Relaxed surfaces of Sc4Ti7Sb4Nb4Ga4GeO48 (Cm)

Miller indices refer to the conventional cell with roughly a = 13.2 Å, b = 13.1 Å, c = 9.2 Å, beta = 90.0°. A slab's termination, or an adsorbate's site, needn't be the most stable one. Unless it was free, the lattice is the bulk crystal's, which may come from another functional.

A (110) slab (8 Ga, 2 Ge, 8 Nb, 96 O, 8 Sb, 8 Sc and 14 Ti atoms), relaxed in r2SCAN with the first 72 atoms held:
144
Lattice="9.1568 0 0 -0.0008 9.2941 0 0 0 33.0302" pbc="T T F"
O 3.072 1.373 12.088
O 6.106 1.388 12.126
O 9.149 1.403 12.131
O 3.07 6.013 12.099
O 6.134 6.062 12.148
O 9.083 6.069 12.155
Nb 1.564 2.161 12.884
Nb 1.567 6.806 12.883
Ga 4.605 2.288 13.009
Ga 4.6 6.954 13.029
Ti 7.598 2.372 13.101
Ge 7.568 6.98 13.055
O 3.058 3.206 13.93
O 6.105 3.241 13.942
O 9.134 3.157 13.866
O 9.058 7.785 13.851
O 3.01 7.866 13.93
O 6.116 7.861 13.925
O 1.633 0.907 14.415
O 4.557 0.886 14.422
O 7.54 0.934 14.411
O 1.645 5.551 14.413
O 4.543 5.552 14.429
O 7.548 5.607 14.374
Ti 3.057 4.513 15.234
Ti 3.05 9.19 15.239
Sc 0.003 4.633 15.286
Sc 9.153 9.217 15.265
Sb 6.072 0.016 15.357
Sb 6.068 4.705 15.359
O 4.565 3.75 16.245
O 4.557 8.386 16.239
O 1.626 3.733 16.26
O 7.541 3.746 16.267
O 1.632 8.378 16.26
O 7.539 8.375 16.287
O 3.064 1.419 16.743
O 6.106 1.436 16.76
O 9.135 1.444 16.769
O 3.071 6.057 16.753
O 6.105 6.095 16.768
O 9.148 6.1 16.782
Nb 1.531 2.21 17.525
Nb 1.563 6.862 17.531
Ga 4.598 2.336 17.65
Ti 7.58 2.417 17.73
Ga 4.604 6.99 17.657
Ti 7.597 7.083 17.74
O 9.125 3.208 18.511
O 9.134 7.857 18.516
O 3.057 3.27 18.573
O 6.108 3.287 18.59
O 3.058 7.921 18.564
O 6.105 7.933 18.598
O 4.565 0.949 19.08
O 1.626 0.963 19.063
O 7.541 0.97 19.076
O 1.635 5.62 19.079
O 4.566 5.611 19.093
O 7.542 5.635 19.062
Ti 3.057 4.576 19.863
Ti 3.056 9.24 19.855
Sc 0.003 0.001 19.975
Sb 6.068 0.074 20.046
Sc 0.002 4.674 19.96
Sb 6.075 4.742 20.027
O 1.635 3.804 20.916
O 4.566 3.818 20.907
O 7.542 3.788 20.931
O 1.644 8.432 20.903
O 4.543 8.448 20.904
O 7.547 8.393 20.959
O 9.13 1.453 7.419
O 3.071 1.788 7.397
O 9.139 6.109 7.404
O 3.076 6.413 7.392
O 6.139 6.424 7.438
O 6.142 1.74 7.461
Nb 1.494 2.089 8.319
Nb 1.505 6.736 8.311
Ti 7.591 6.799 8.342
Ti 7.584 2.128 8.372
Ga 4.609 2.27 8.481
Ga 4.611 6.926 8.472
O 0.066 3.326 9.03
O 0.067 7.976 9.02
O 3.063 3.353 9.238
O 6.094 3.365 9.232
O 3.063 8.011 9.204
O 6.097 8.007 9.244
O 1.617 0.937 9.769
O 4.567 0.931 9.837
O 7.563 0.941 9.793
O 1.627 5.597 9.774
O 4.57 5.598 9.843
O 7.563 5.614 9.758
Ti 3.095 4.492 10.648
Ti 3.091 9.145 10.626
Sc 0.004 4.533 10.655
Sb 6.086 4.658 10.718
Sc 0.003 9.144 10.67
Sb 6.074 9.277 10.745
O 1.637 3.705 11.586
O 4.569 3.714 11.597
O 7.553 3.683 11.589
O 1.648 8.322 11.565
O 4.54 8.336 11.592
O 7.555 8.279 11.63
O 3.06 1.465 21.387
O 6.115 1.485 21.405
O 9.155 1.533 21.429
O 3.045 6.107 21.384
O 6.135 6.17 21.41
O 9.078 6.202 21.427
Nb 1.601 2.249 22.284
Ga 4.62 2.38 22.304
Nb 1.564 6.888 22.252
Ga 4.585 7.039 22.287
Ge 7.6 7.084 22.327
Ti 7.678 2.444 22.38
O 6.116 8 23.116
O 3.058 3.329 23.209
O 9.127 3.32 23.197
O 6.109 3.373 23.154
O 3.011 7.987 23.185
O 9.051 7.953 23.151
O 7.536 1.154 23.748
O 7.558 5.83 23.682
O 1.583 1.099 23.802
O 4.586 1.143 23.784
O 1.603 5.762 23.79
O 4.562 5.824 23.765
Sb 6.041 0.05 24.519
Sb 6.046 4.77 24.496
Ti 3.012 4.522 24.62
Ti 2.991 9.142 24.616
Sc 0.009 4.672 24.713
Sc 9.137 9.224 24.693
O 4.536 8.68 25.544
O 1.659 4.014 25.616
O 4.557 4.115 25.56
O 1.646 8.597 25.598
O 7.451 4.267 25.66
O 7.437 8.793 25.672

A (110) slab (8 Ga, 2 Ge, 8 Nb, 96 O, 8 Sb, 8 Sc and 14 Ti atoms), relaxed in r2SCAN with the first 72 atoms held:
144
Lattice="9.1568 0 0 -0.0008 9.2941 0 0 0 33.0652" pbc="T T F"
O 3.064 1.308 12.106
O 6.107 1.325 12.123
O 9.136 1.333 12.131
O 3.072 5.946 12.115
O 6.106 5.984 12.13
O 9.149 5.989 12.145
Nb 1.532 2.099 12.887
Nb 1.564 6.751 12.894
Ga 4.599 2.225 13.012
Ga 4.605 6.879 13.02
Ti 7.58 2.306 13.092
Ti 7.598 6.971 13.103
O 9.126 3.096 13.873
O 3.058 3.159 13.935
O 9.134 7.745 13.878
O 3.058 7.81 13.927
O 6.108 3.176 13.952
O 6.105 7.822 13.961
O 4.566 0.837 14.442
O 1.626 0.852 14.425
O 7.542 0.859 14.439
O 1.635 5.508 14.441
O 7.542 5.524 14.424
O 4.567 5.5 14.455
Ti 3.057 4.465 15.225
Ti 3.057 9.129 15.217
Sc 0.003 4.563 15.322
Sc 0.003 9.183 15.337
Sb 6.076 4.631 15.39
Sb 6.068 9.257 15.408
O 1.635 3.693 16.278
O 4.567 3.707 16.269
O 7.542 3.677 16.294
O 1.645 8.321 16.266
O 4.543 8.337 16.267
O 7.548 8.282 16.322
O 3.072 1.373 16.743
O 6.106 1.388 16.782
O 9.149 1.403 16.786
O 3.07 6.013 16.755
O 6.134 6.062 16.804
O 9.083 6.069 16.811
Nb 1.564 2.161 17.54
Nb 1.567 6.806 17.539
Ga 4.605 2.288 17.665
Ga 4.6 6.954 17.684
Ge 7.568 6.98 17.71
Ti 7.598 2.372 17.757
O 9.134 3.157 18.522
O 9.058 7.785 18.506
O 3.058 3.206 18.586
O 6.105 3.241 18.598
O 3.01 7.866 18.586
O 6.116 7.861 18.581
O 7.548 5.607 19.029
O 1.633 0.907 19.07
O 4.557 0.886 19.078
O 7.54 0.934 19.067
O 1.645 5.551 19.069
O 4.543 5.552 19.085
Ti 3.057 4.513 19.889
Sc 0.003 4.633 19.942
Ti 3.05 9.19 19.895
Sc 9.153 9.217 19.921
Sb 6.072 0.016 20.013
Sb 6.068 4.705 20.015
O 1.626 3.733 20.915
O 4.565 3.75 20.901
O 7.541 3.746 20.922
O 1.632 8.378 20.915
O 4.557 8.386 20.894
O 7.539 8.375 20.943
O 6.475 6.288 7.335
O 9.114 1.374 7.435
O 3.038 1.724 7.403
O 6.111 1.718 7.435
O 0.143 6.088 7.442
O 3.324 6.39 7.463
Nb 1.464 2.046 8.323
Ti 7.557 2.091 8.347
Nb 1.699 6.706 8.329
Ga 4.961 6.66 8.32
Ge 7.806 6.713 8.385
Ga 4.587 2.22 8.466
O 0.051 3.314 8.976
O 9.063 7.853 9.033
O 3.087 3.317 9.221
O 6.107 3.315 9.23
O 6.106 7.912 9.204
O 2.655 8.146 9.206
O 4.53 0.859 9.807
O 7.525 0.9 9.762
O 4.624 5.532 9.808
O 1.697 5.552 9.777
O 7.64 5.576 9.789
O 1.545 1.009 9.856
Sc 0.042 4.474 10.633
Sc 9.129 9.102 10.64
Ti 3.133 4.425 10.657
Sb 6.125 4.609 10.715
Ti 3.034 9.142 10.67
Sb 6.043 9.212 10.696
O 1.666 3.62 11.572
O 4.592 3.643 11.588
O 7.587 3.625 11.588
O 1.604 8.302 11.626
O 4.511 8.266 11.551
O 7.526 8.273 11.597
O 3.055 1.399 21.392
O 6.111 1.429 21.391
O 9.145 1.465 21.423
O 3.056 6.043 21.41
O 6.112 6.086 21.407
O 9.153 6.122 21.442
Nb 1.576 2.19 22.275
Ga 4.611 2.322 22.293
Ti 7.66 2.374 22.349
Nb 1.597 6.841 22.29
Ga 4.615 6.969 22.307
Ti 7.671 7.035 22.379
O 6.105 3.308 23.146
O 3.048 3.276 23.198
O 9.119 3.257 23.185
O 3.052 7.929 23.213
O 9.121 7.909 23.209
O 6.103 7.958 23.164
O 7.54 1.1 23.744
O 1.586 1.054 23.809
O 4.579 1.105 23.788
O 1.586 5.698 23.821
O 4.58 5.747 23.798
O 7.538 5.743 23.757
Sb 6.037 0.024 24.54
Sb 6.036 4.654 24.535
Ti 3.001 4.443 24.621
Ti 3.002 9.11 24.629
Sc 9.152 4.557 24.738
Sc 9.153 9.224 24.748
O 1.654 3.905 25.614
O 4.535 4.01 25.578
O 1.657 8.584 25.629
O 4.534 8.686 25.59
O 7.443 4.098 25.682
O 7.442 8.777 25.693

A (010) slab (8 Ga, 2 Ge, 8 Nb, 96 O, 8 Sb, 8 Sc and 14 Ti atoms), relaxed in r2SCAN with the first 60 atoms held:
144
Lattice="9.1568 0 0 -0.0016 13.2222 0 0 0 27.3803" pbc="T T F"
Sb 6.076 0.056 12.079
O 3.07 1.998 12.079
O 6.134 2.068 12.079
O 9.083 2.078 12.079
Nb 1.567 3.113 12.079
Ga 4.6 3.321 12.079
Ge 7.568 3.358 12.079
O 9.058 4.49 12.079
O 3.01 4.603 12.079
O 6.116 4.596 12.079
Ti 3.05 6.465 12.079
Sc 9.153 6.503 12.079
Sb 6.071 6.633 12.079
O 3.063 8.606 12.079
O 6.105 8.63 12.079
O 9.134 8.642 12.079
Nb 1.53 9.718 12.079
Ga 4.597 9.896 12.079
Ti 7.579 10.009 12.079
O 9.125 11.12 12.079
O 3.056 11.209 12.079
O 6.107 11.233 12.079
Ti 3.056 13.044 12.079
Sc 0.002 13.182 12.079
O 1.635 0.013 13.371
O 4.567 0.017 13.355
O 7.542 0.012 13.393
O 1.632 6.605 13.376
O 4.557 6.596 13.356
O 7.539 6.622 13.398
O 1.645 3.296 14.05
O 7.548 3.308 13.982
O 1.625 9.912 14.05
O 4.543 3.308 14.06
O 4.564 9.914 14.072
O 7.54 9.926 14.054
O 9.134 1.209 15.344
O 6.105 1.321 15.339
Sc 0.003 3.257 15.316
Sb 6.068 3.359 15.317
O 6.105 5.339 15.342
O 9.148 5.352 15.349
Nb 1.563 6.421 15.346
Ga 4.604 6.6 15.346
Ti 7.597 6.724 15.34
O 9.134 7.82 15.348
O 3.058 7.9 15.337
Ti 3.056 9.745 15.328
O 3.07 11.912 15.332
O 6.104 11.95 15.349
O 9.147 11.963 15.342
Nb 1.563 13.032 15.345
Ga 4.604 13.211 15.345
Ti 7.598 0.113 15.351
O 3.058 1.289 15.355
Ti 3.057 3.134 15.363
O 3.071 5.301 15.359
O 6.105 7.933 15.353
Sc 0.002 9.868 15.375
Sb 6.067 9.971 15.374
O 1.636 3.344 7.504
O 7.48 9.901 7.53
O 1.642 9.961 7.497
O 4.542 3.292 7.577
O 7.486 3.287 7.581
O 4.527 9.907 7.558
O 0 1.169 8.641
O 3 1.187 8.594
Ti 3.007 3.209 8.563
Sc 9.137 3.275 8.635
O 3.074 5.371 8.624
O 9.109 5.405 8.638
O 3 7.806 8.605
O 9.15 7.785 8.635
Ti 3.005 9.822 8.568
Sc 9.127 9.886 8.593
O 3.079 11.976 8.643
O 9.107 12.014 8.638
O 6.077 1.244 8.708
O 6.09 5.43 8.667
O 6.077 7.855 8.695
O 6.092 12.042 8.656
Sb 6.047 3.373 8.807
Sb 6.044 9.981 8.764
Ga 4.575 0.023 8.917
Ti 7.576 0.116 8.904
Nb 1.543 6.449 8.893
Ga 4.572 6.635 8.917
Ti 7.575 6.717 8.907
Nb 1.544 13.054 8.896
O 1.612 3.298 10.147
O 4.572 3.326 10.129
O 1.599 9.918 10.146
O 4.592 9.933 10.117
O 7.547 3.308 10.2
O 7.534 9.931 10.162
O 7.55 0.026 10.732
O 1.602 6.562 10.742
O 7.546 6.634 10.73
O 1.605 13.188 10.746
O 4.565 0.021 10.813
O 4.554 6.594 10.812
O 4.561 3.311 16.611
O 4.54 9.928 16.625
O 1.594 3.258 16.682
O 7.548 3.327 16.663
O 1.62 9.839 16.704
O 7.552 9.931 16.693
O 1.598 -0.001 17.284
O 4.585 0.005 17.307
O 7.531 0.029 17.26
O 1.615 6.649 17.287
O 4.599 6.639 17.316
O 7.542 6.607 17.262
Nb 1.523 3.128 18.529
Ga 4.565 3.343 18.504
Ti 7.569 3.38 18.494
Nb 1.562 9.676 18.544
Ga 4.601 9.967 18.506
Ge 7.558 9.967 18.494
Sb 6.04 0.045 18.657
O 6.083 4.549 18.724
Sb 6.067 6.662 18.656
O 9.017 8.729 18.715
O 6.111 11.149 18.723
O 3.077 2.075 18.801
O 6.082 2.124 18.752
O 9.089 2.084 18.76
O 2.981 4.514 18.827
O 9.153 4.472 18.792
Ti 3.022 6.524 18.85
Sc 9.128 6.581 18.819
O 3.153 8.69 18.795
O 6.149 8.754 18.756
O 9.036 11.045 18.801
O 2.901 11.106 18.822
Sc 9.099 13.137 18.838
Ti 2.973 13.133 18.853
O 4.51 13.165 19.85
O 7.463 0.021 19.903
O 1.619 0.059 19.929
O 4.546 6.615 19.86
O 7.495 6.594 19.898
O 1.644 6.785 19.9

A (100) slab (8 Ga, 2 Ge, 8 Nb, 96 O, 8 Sb, 8 Sc and 14 Ti atoms), relaxed in r2SCAN with the first 60 atoms held:
144
Lattice="9.1568 0 0 0 13.065 0 0 0 27.4489" pbc="T T F"
Ti 3.058 0 11.889
Nb 1.565 3.266 11.876
Ti 3.052 6.532 11.92
Nb 1.565 9.799 11.876
Sc 0.004 0 12.027
Sc 9.154 6.532 11.958
Sb 6.077 0 12.122
O 1.636 1.291 12.08
O 4.568 1.275 12.083
O 7.543 1.314 12.078
Ga 4.606 3.265 12.055
O 1.633 5.235 12.06
O 7.541 5.214 12.077
O 4.558 5.256 12.051
Sb 6.073 6.532 12.089
O 1.633 7.829 12.06
O 4.558 7.809 12.051
O 7.541 7.851 12.077
Ga 4.606 9.8 12.055
O 1.636 11.774 12.08
O 4.568 11.79 12.083
O 7.543 11.751 12.078
Ti 7.599 3.272 12.179
Ti 7.599 9.793 12.179
O 9.135 3.264 13.275
O 9.135 9.801 13.275
O 3.059 3.275 13.355
O 6.106 3.259 13.388
O 3.059 9.79 13.355
O 6.106 9.806 13.388
O 3.071 0 14.064
O 6.135 0 14.134
O 9.083 0 14.144
O 3.064 6.532 14.061
O 6.107 6.532 14.085
O 9.136 6.532 14.097
Nb 1.568 0 15.179
Ti 3.058 3.284 15.201
Nb 1.532 6.532 15.173
Ti 3.058 9.781 15.201
Sc 0.004 3.237 15.323
Sc 0.004 9.828 15.323
Ga 4.601 0 15.387
Ge 7.569 0 15.424
O 7.549 1.903 15.374
O 1.646 1.97 15.362
O 4.544 1.981 15.375
Sb 6.069 3.238 15.426
O 4.566 4.54 15.369
O 1.626 4.562 15.367
O 7.542 4.557 15.382
Ga 4.599 6.532 15.351
O 1.626 8.503 15.367
O 4.566 8.525 15.369
O 7.542 8.508 15.382
Sb 6.069 9.827 15.426
O 1.646 11.095 15.362
O 4.544 11.084 15.375
O 7.549 11.162 15.374
Ti 7.58 6.532 15.464
O 9.104 0 7.393
O 3.182 6.532 7.443
O 3.082 0 7.545
O 6.105 0 7.528
O 0.034 6.532 7.504
O 6.334 6.532 7.476
Nb 1.652 6.532 8.448
Nb 1.471 0 8.458
Ti 7.494 0 8.532
O 1.678 2.035 8.542
O 7.549 2.053 8.517
O 1.722 4.494 8.519
O 4.602 4.509 8.539
Ga 4.8 6.532 8.462
O 1.722 8.571 8.519
O 4.602 8.556 8.539
O 1.678 11.03 8.542
O 7.549 11.012 8.517
O 4.612 2.058 8.574
O 7.592 4.554 8.634
O 7.592 8.511 8.634
O 4.612 11.007 8.574
Ga 4.592 0 8.716
Sc 0.05 3.298 8.739
Ge 7.643 6.532 8.671
Sc 0.05 9.767 8.739
Ti 3.073 3.232 8.839
Ti 3.073 9.833 8.839
Sb 6.108 3.309 8.898
Sb 6.108 9.756 8.898
O 0.127 0 9.944
O 9.051 6.532 9.91
O 6.123 6.532 10.036
O 3.087 0 10.068
O 6.111 0 10.068
O 2.87 6.532 10.088
O 0.029 3.26 10.725
O 3.118 3.255 10.667
O 0.029 9.805 10.725
O 3.118 9.81 10.667
O 6.096 3.263 10.794
O 6.096 9.802 10.794
O 3.039 0 16.629
O 6.113 0 16.617
O 9.041 0 16.562
O 3.066 6.532 16.617
O 6.083 6.532 16.643
O 9.102 6.532 16.582
O 3.039 3.275 17.26
O 3.039 9.79 17.26
O 0.026 3.264 17.365
O 6.078 3.259 17.358
O 0.026 9.801 17.365
O 6.078 9.806 17.358
Ti 2.992 0 18.433
Ti 3 6.532 18.41
Sc 0.001 0 18.528
Sb 6.051 0 18.561
Ga 4.534 3.264 18.642
Sc 0.016 6.532 18.582
Sb 6.039 6.532 18.589
Ga 4.534 9.801 18.642
O 1.632 1.226 18.762
O 4.547 1.224 18.769
O 7.513 1.242 18.842
Nb 1.53 3.267 18.787
O 1.634 5.309 18.766
O 4.54 5.306 18.789
O 7.512 5.293 18.834
O 1.634 7.756 18.766
O 4.54 7.759 18.789
O 7.512 7.772 18.834
Nb 1.53 9.798 18.787
O 1.632 11.839 18.762
O 4.547 11.841 18.769
O 7.513 11.823 18.842
Ti 7.531 3.264 18.897
Ti 7.531 9.801 18.897
O 3.039 3.26 19.831
O 6.075 3.269 19.831
O 3.039 9.805 19.831
O 6.075 9.796 19.831
O 9.138 3.276 19.905
O 9.138 9.789 19.905
